Relaxed structures: Fm-3m Pd(111) on P63mc Ru7B3(0001)

7 cells of Pd(111) on 1 of Ru7B3(0001), with [12-3] along [11-20]; the film is strained by +2.2% and +2.2% in the plane and −1.9% along its normal. The learned potential PET-MAD placed the film on the substrate, for up to three pairs of terminations. DFT then relaxed up to 6 Å on each side of the interface, with the rest of the substrate held and the rest of the film rigid, and the same atoms of each slab alone.

The interface (B15Pd42Ru35), relaxed in r2SCAN+rVV10:
92
Lattice="7.4536 0 0 -3.7268 6.455 0 0 0 38.4" pbc="T T F"
B 2.046 1.179 7.599
B 5.413 1.178 7.601
B 3.731 4.094 7.601
Ru 0.003 1.609 7.823
Ru -2.332 5.648 7.824
Ru 2.337 5.647 7.825
Ru 5.185 2.991 8.45
Ru 3.727 0.47 8.453
Ru 2.274 2.991 8.452
Ru 0.003 4.304 8.52
B 0.001 2.462 9.69
B -1.594 5.22 9.69
B 1.595 5.223 9.69
Ru 1.399 0.806 9.982
Ru 6.054 0.808 9.981
Ru 3.728 4.838 9.984
Ru 3.724 2.15 10.786
Ru -1.411 3.486 10.881
Ru 1.411 3.488 10.881
Ru -0.001 5.93 10.882
B 2.124 1.225 11.958
B 5.33 1.225 11.957
B 3.726 4.003 11.958
Ru 0 1.571 12.387
Ru -2.366 5.67 12.387
Ru 2.366 5.67 12.387
Ru 0 4.303 13.136
Ru 3.729 0.56 13.23
Ru 2.351 2.946 13.231
Ru 5.104 2.945 13.23
B -0.009 2.45 14.292
B -1.6 5.239 14.292
B 1.611 5.223 14.292
Ru 1.353 0.787 14.743
Ru 6.093 0.78 14.742
Ru 3.734 4.889 14.742
Ru 3.729 2.152 15.541
Ru -1.363 3.521 15.572
Ru 1.362 3.513 15.573
Ru 0.006 5.877 15.572
B 2.096 1.218 16.695
B 5.353 1.202 16.7
B 3.738 4.032 16.694
Ru -0.006 1.582 17.035
Ru -2.349 5.67 17.038
Ru 2.363 5.655 17.033
Ru 0.001 4.303 17.71
Ru 3.721 0.562 17.848
Ru 2.359 2.95 17.846
Ru 5.109 2.942 17.848
Pd 5.887 0.351 19.546
Pd 1.106 1.183 19.547
Pd 4.218 4.911 19.555
Pd -0.953 3.04 19.93
Pd 1.582 4.096 19.931
Pd -0.599 5.765 19.934
Pd 3.737 2.149 19.983
Pd 0.013 0 21.872
Pd 2.628 0.909 22.065
Pd 5.37 1.811 22.066
Pd 0.596 2.736 22.053
Pd 3.219 3.735 22.064
Pd -1.634 4.578 22.054
Pd 1.079 5.59 22.053
Pd -0.497 1.522 24.222
Pd 0.011 4.303 24.233
Pd 2.676 5.254 24.222
Pd -2.143 6.135 24.221
Pd 4.255 0.62 24.259
Pd 2.152 2.47 24.259
Pd 4.805 3.366 24.26
Pd 5.867 0.308 26.428
Pd 1.075 1.23 26.428
Pd 3.737 2.152 26.428
Pd -1.055 3.074 26.428
Pd 1.607 3.996 26.428
Pd 4.269 4.918 26.428
Pd -0.522 5.84 26.428
Pd 2.673 0.921 28.605
Pd 5.335 1.843 28.605
Pd 0.543 2.765 28.605
Pd 3.205 3.687 28.605
Pd -1.587 4.609 28.605
Pd 1.076 5.531 28.605
Pd -3.716 6.453 28.605
Pd 4.271 0.615 30.81
Pd -0.521 1.537 30.81
Pd 2.141 2.46 30.81
Pd 4.803 3.382 30.81
Pd 0.012 4.304 30.81
Pd 2.674 5.226 30.81
Pd -2.118 6.148 30.81

The strained slab of Fm-3m Pd(111) alone (Pd42), relaxed in r2SCAN+rVV10:
42
Lattice="7.4536 0 0 -3.7268 6.455 0 0 0 24" pbc="T T F"
Pd 5.877 0.307 6.53
Pd 1.088 1.227 6.529
Pd 3.745 2.149 6.53
Pd -1.043 3.069 6.535
Pd 1.619 3.995 6.528
Pd 4.28 4.917 6.53
Pd -0.513 5.837 6.529
Pd 2.678 0.917 8.736
Pd 5.336 1.841 8.738
Pd 0.552 2.763 8.735
Pd 3.211 3.688 8.736
Pd -1.581 4.606 8.736
Pd 1.081 5.529 8.735
Pd -3.711 6.454 8.736
Pd 4.275 0.61 10.912
Pd -0.516 1.535 10.912
Pd 2.146 2.456 10.912
Pd 4.807 3.378 10.912
Pd 0.017 4.298 10.911
Pd 2.678 5.224 10.911
Pd -2.114 6.146 10.911
Pd 5.874 0.303 13.09
Pd 1.083 1.225 13.09
Pd 3.745 2.147 13.09
Pd -1.047 3.069 13.09
Pd 1.615 3.991 13.09
Pd 4.277 4.913 13.09
Pd -0.515 5.836 13.09
Pd 2.68 0.916 15.267
Pd 5.342 1.838 15.267
Pd 0.551 2.76 15.267
Pd 3.213 3.682 15.267
Pd -1.579 4.604 15.267
Pd 1.083 5.526 15.267
Pd -3.708 6.449 15.267
Pd 4.279 0.61 17.472
Pd -0.513 1.532 17.472
Pd 2.149 2.455 17.472
Pd 4.811 3.377 17.472
Pd 0.019 4.299 17.472
Pd 2.681 5.221 17.472
Pd -2.11 6.143 17.472

The interface (B15Pd42Ru35), relaxed in r2SCAN+rVV10:
92
Lattice="7.4536 0 0 -3.7268 6.455 0 0 0 38.4" pbc="T T F"
Ru 3.722 2.145 7.596
Ru -1.298 3.55 7.668
Ru 1.302 3.549 7.669
Ru 0.004 5.793 7.669
B 2.018 1.162 8.249
B 5.436 1.162 8.242
B 3.728 4.12 8.246
Ru 0 1.593 8.923
Ru -2.344 5.653 8.923
Ru 2.346 5.654 8.924
Ru 3.727 0.63 9.809
Ru 2.413 2.906 9.81
Ru 5.037 2.905 9.808
Ru -0.006 4.303 9.827
B 0.001 2.413 10.874
B -1.639 5.246 10.88
B 1.634 5.247 10.875
Ru 1.386 0.799 11.295
Ru 6.066 0.799 11.295
Ru 3.726 4.852 11.296
Ru 3.725 2.151 12.124
Ru -1.373 3.508 12.134
Ru 1.368 3.511 12.136
Ru -0.002 5.885 12.138
B 5.307 1.203 13.257
B 2.113 1.256 13.261
B 3.754 3.995 13.263
Ru -0.021 1.607 13.602
Ru 2.341 5.632 13.603
Ru -2.319 5.664 13.6
Ru 3.716 0.489 14.504
Ru 2.289 2.992 14.506
Ru 5.171 2.971 14.504
Ru -0.004 4.306 14.482
B -0.111 2.47 15.633
B 1.642 5.122 15.636
B -1.533 5.315 15.638
Ru 6.014 0.728 15.797
Ru 1.35 0.878 15.797
Ru 3.817 4.842 15.794
Ru 3.722 2.152 16.759
Ru 1.363 3.37 16.948
Ru -1.492 3.582 16.947
Ru 0.125 5.952 16.947
Ru -0.188 1.536 17.912
Ru 2.487 5.519 17.91
Ru -2.299 5.845 17.912
B 5.134 1.051 17.96
B 2.07 1.482 17.965
B 3.975 3.919 17.965
Pd 3.725 2.147 19.488
Pd -1.168 3.271 19.627
Pd 1.475 3.803 19.627
Pd -0.307 5.827 19.626
Pd 5.918 0.55 19.974
Pd 1.247 1.046 19.977
Pd 4.014 4.844 19.975
Pd 0.483 2.748 21.966
Pd -1.584 4.666 21.963
Pd 1.108 5.497 21.965
Pd 2.763 0.897 22.063
Pd 5.299 1.942 22.061
Pd 3.125 3.617 22.064
Pd 0 0 22.157
Pd 4.294 0.61 24.242
Pd 2.102 2.437 24.244
Pd 4.782 3.421 24.241
Pd -0.001 4.308 24.205
Pd -0.544 1.567 24.262
Pd 2.643 5.208 24.263
Pd -2.104 6.146 24.262
Pd 5.856 0.312 26.438
Pd 1.064 1.234 26.438
Pd 3.726 2.156 26.438
Pd -1.065 3.078 26.438
Pd 1.597 4 26.438
Pd 4.259 4.922 26.438
Pd -0.533 5.845 26.438
Pd 0 0.003 28.615
Pd 2.662 0.925 28.615
Pd 5.324 1.847 28.615
Pd 0.532 2.769 28.615
Pd 3.195 3.691 28.615
Pd -1.597 4.613 28.615
Pd 1.065 5.535 28.615
Pd 4.26 0.619 30.82
Pd -0.531 1.542 30.82
Pd 2.131 2.464 30.82
Pd 4.793 3.386 30.82
Pd 0.001 4.308 30.82
Pd 2.663 5.23 30.82
Pd -2.129 6.152 30.82
